Relaxed structures: P4/nmm Bi2OS2(001) on Fm-3m SnTe(100)

5 cells of Bi2OS2(001) on 4 of SnTe(100), with [2-10] along [011]; the film is strained by +1.5% and +1.5% in the plane and −0.9% along its normal. The learned potential PET-MAD placed the film on the substrate, for up to three pairs of terminations. DFT then relaxed up to 6 Å on each side of the interface, with the rest of the substrate held and the rest of the film rigid, and the same atoms of each slab alone.

The interface (40 Bi, 20 O, 40 S, 28 Sn and 28 Te atoms), relaxed in r2SCAN+rVV10:
156
Lattice="8.9622 0 0 0 8.9622 0 0 0 60.48" pbc="T T F"
Te 2.231 2.232 6.901
Te 6.712 2.232 6.901
Te 2.231 6.713 6.901
Te 6.712 6.713 6.901
Sn 0 0.02 7.005
Sn 4.481 0.02 7.005
Sn 0 4.501 7.005
Sn 4.481 4.501 7.005
Sn 2.232 2.244 9.923
Sn 6.713 2.244 9.923
Sn 2.232 6.725 9.923
Sn 6.713 6.725 9.923
Te 4.465 4.472 9.988
Te 8.946 4.472 9.988
Te 4.465 8.953 9.988
Te 8.946 8.953 9.988
Sn 0 0 13.222
Sn 4.481 0 13.222
Te 2.24 2.24 13.222
Te 6.722 2.24 13.222
Sn 0 4.481 13.222
Sn 4.481 4.481 13.222
Te 2.24 6.722 13.222
Te 6.722 6.722 13.222
Te 0 0 16.391
Te 4.481 0 16.391
Sn 2.24 2.24 16.391
Sn 6.722 2.24 16.391
Te 0 4.481 16.391
Te 4.481 4.481 16.391
Sn 2.24 6.722 16.391
Sn 6.722 6.722 16.391
Sn 0 0 19.56
Sn 4.481 0 19.56
Te 2.24 2.24 19.56
Te 6.722 2.24 19.56
Sn 0 4.481 19.56
Sn 4.481 4.481 19.56
Te 2.24 6.722 19.56
Te 6.722 6.722 19.56
Te 8.951 4.461 22.736
Sn 6.742 2.248 22.828
Sn 2.233 2.258 22.821
Te 4.467 4.462 22.797
Sn 2.214 6.706 22.829
Sn 6.734 6.691 22.833
Te 4.468 8.942 22.819
Te 8.949 8.94 22.796
Sn 4.529 0.028 25.782
Sn 0.028 0.054 25.773
Te 2.228 2.24 25.826
Te 6.738 2.217 25.825
Sn 4.483 4.558 25.777
Te 2.215 6.704 25.835
Te 6.701 6.684 25.831
Sn 0.036 4.476 25.869
S 0.077 4.347 28.979
S 3.691 6.105 29.248
S 1.855 0.71 29.266
S 5.414 2.544 29.307
S 7.256 7.949 29.288
Bi 2.728 3.34 29.44
Bi 6.287 5.164 29.448
Bi 0.938 6.976 29.44
Bi 8.075 1.57 29.453
Bi 4.508 8.732 29.481
S 8.116 1.641 31.933
S 2.699 3.399 31.925
S 6.354 5.195 31.929
S 0.949 6.949 31.925
S 4.528 8.769 31.96
Bi 1.841 0.714 33.248
Bi 5.426 2.506 33.248
Bi 0.049 4.299 33.248
Bi 3.634 6.091 33.248
Bi 7.218 7.884 33.248
O 6.322 0.712 34.485
O 3.635 1.607 34.484
O 0.945 2.504 34.485
O 7.219 3.4 34.484
O 4.529 4.296 34.485
O 1.842 5.192 34.484
O 8.114 6.089 34.485
O 5.427 6.984 34.484
O 2.737 7.881 34.485
O 0.05 8.777 34.484
Bi 8.122 1.611 35.72
Bi 2.744 3.404 35.72
Bi 6.329 5.196 35.72
Bi 0.952 6.989 35.72
Bi 4.537 8.781 35.72
S 1.842 0.708 37.053
S 5.427 2.501 37.053
S 0.05 4.293 37.053
S 3.634 6.086 37.053
S 7.219 7.878 37.053
Bi 1.841 0.707 39.554
Bi 5.426 2.499 39.554
Bi 0.049 4.292 39.554
Bi 3.634 6.084 39.554
Bi 7.218 7.876 39.554
S 8.119 1.616 39.876
S 2.742 3.409 39.876
S 6.327 5.201 39.876
S 0.95 6.994 39.876
S 4.534 8.786 39.876
S 1.848 0.723 42.888
S 5.433 2.516 42.888
S 0.056 4.308 42.888
S 3.641 6.101 42.888
S 7.226 7.893 42.888
Bi 8.112 1.603 43.21
Bi 2.735 3.395 43.21
Bi 6.319 5.188 43.21
Bi 0.942 6.98 43.21
Bi 4.527 8.773 43.21
S 8.114 1.607 45.711
S 2.737 3.4 45.711
S 6.322 5.192 45.711
S 0.945 6.985 45.711
S 4.53 8.777 45.711
Bi 1.841 0.714 47.044
Bi 5.426 2.506 47.044
Bi 0.049 4.299 47.044
Bi 3.634 6.091 47.044
Bi 7.218 7.884 47.044
O 6.322 0.712 48.281
O 3.635 1.607 48.28
O 0.945 2.504 48.281
O 7.219 3.4 48.28
O 4.529 4.296 48.281
O 1.842 5.192 48.28
O 8.114 6.089 48.281
O 5.427 6.984 48.28
O 2.737 7.881 48.281
O 0.05 8.777 48.28
Bi 8.122 1.611 49.516
Bi 2.744 3.404 49.516
Bi 6.329 5.196 49.516
Bi 0.952 6.989 49.516
Bi 4.537 8.781 49.516
S 1.839 0.708 50.826
S 5.424 2.501 50.826
S 0.047 4.293 50.826
S 3.632 6.086 50.826
S 7.216 7.878 50.826
Bi 1.785 0.681 53.307
Bi 5.369 2.474 53.307
Bi 8.954 4.266 53.307
Bi 3.577 6.058 53.307
Bi 7.162 7.851 53.307
S 8.219 1.677 53.601
S 2.842 3.469 53.601
S 6.426 5.262 53.601
S 1.049 7.054 53.601
S 4.634 8.847 53.601

The strained slab of P4/nmm Bi2OS2(001) alone (40 Bi, 20 O and 40 S atoms), relaxed in r2SCAN+rVV10:
100
Lattice="8.9622 0 0 0 8.9622 0 0 0 38.4" pbc="T T F"
S 1.939 0.757 6.983
S 5.525 2.55 6.984
S 0.147 4.342 6.983
S 3.733 6.135 6.983
S 7.318 7.928 6.984
Bi 8.055 1.578 7.273
Bi 2.678 3.371 7.273
Bi 6.264 5.163 7.275
Bi 0.885 6.954 7.272
Bi 4.471 8.747 7.272
S 8.114 1.602 9.756
S 2.738 3.395 9.755
S 6.322 5.188 9.755
S 0.944 6.979 9.754
S 4.53 8.773 9.753
Bi 1.84 0.709 11.064
Bi 5.425 2.502 11.064
Bi 0.048 4.294 11.064
Bi 3.633 6.087 11.064
Bi 7.218 7.879 11.064
O 6.321 0.707 12.301
O 3.634 1.603 12.3
O 0.944 2.5 12.301
O 7.219 3.395 12.3
O 4.529 4.292 12.301
O 1.841 5.187 12.3
O 8.114 6.085 12.301
O 5.426 6.98 12.3
O 2.736 7.877 12.301
O 0.049 8.772 12.3
Bi 8.121 1.607 13.536
Bi 2.744 3.399 13.536
Bi 6.329 5.192 13.536
Bi 0.951 6.984 13.536
Bi 4.536 8.777 13.536
S 1.841 0.704 14.87
S 5.426 2.496 14.87
S 0.049 4.289 14.87
S 3.634 6.081 14.87
S 7.218 7.874 14.87
Bi 1.84 0.702 17.37
Bi 5.425 2.495 17.37
Bi 0.048 4.287 17.37
Bi 3.633 6.08 17.37
Bi 7.218 7.872 17.37
S 8.118 1.612 17.692
S 2.741 3.404 17.692
S 6.326 5.197 17.692
S 0.949 6.989 17.692
S 4.534 8.781 17.692
S 1.848 0.719 20.704
S 5.432 2.511 20.704
S 0.055 4.304 20.704
S 3.64 6.096 20.704
S 7.225 7.888 20.704
Bi 8.111 1.598 21.027
Bi 2.734 3.391 21.027
Bi 6.319 5.183 21.027
Bi 0.941 6.976 21.027
Bi 4.526 8.768 21.027
S 8.114 1.603 23.527
S 2.736 3.396 23.527
S 6.321 5.188 23.527
S 0.944 6.98 23.527
S 4.529 8.773 23.527
Bi 1.84 0.709 24.86
Bi 5.425 2.502 24.86
Bi 0.048 4.294 24.86
Bi 3.633 6.087 24.86
Bi 7.218 7.879 24.86
O 6.321 0.707 26.097
O 3.634 1.603 26.096
O 0.944 2.5 26.097
O 7.219 3.395 26.096
O 4.529 4.292 26.097
O 1.841 5.187 26.096
O 8.114 6.085 26.097
O 5.426 6.98 26.096
O 2.736 7.877 26.097
O 0.049 8.772 26.096
Bi 8.121 1.607 27.332
Bi 2.744 3.399 27.332
Bi 6.329 5.192 27.332
Bi 0.951 6.984 27.332
Bi 4.536 8.777 27.332
S 1.838 0.704 28.642
S 5.423 2.496 28.642
S 0.046 4.289 28.642
S 3.631 6.081 28.642
S 7.216 7.874 28.642
Bi 1.784 0.677 31.123
Bi 5.369 2.469 31.123
Bi 8.954 4.261 31.123
Bi 3.576 6.054 31.123
Bi 7.161 7.846 31.123
S 8.218 1.672 31.417
S 2.841 3.465 31.417
S 6.426 5.257 31.417
S 1.048 7.05 31.417
S 4.633 8.842 31.417
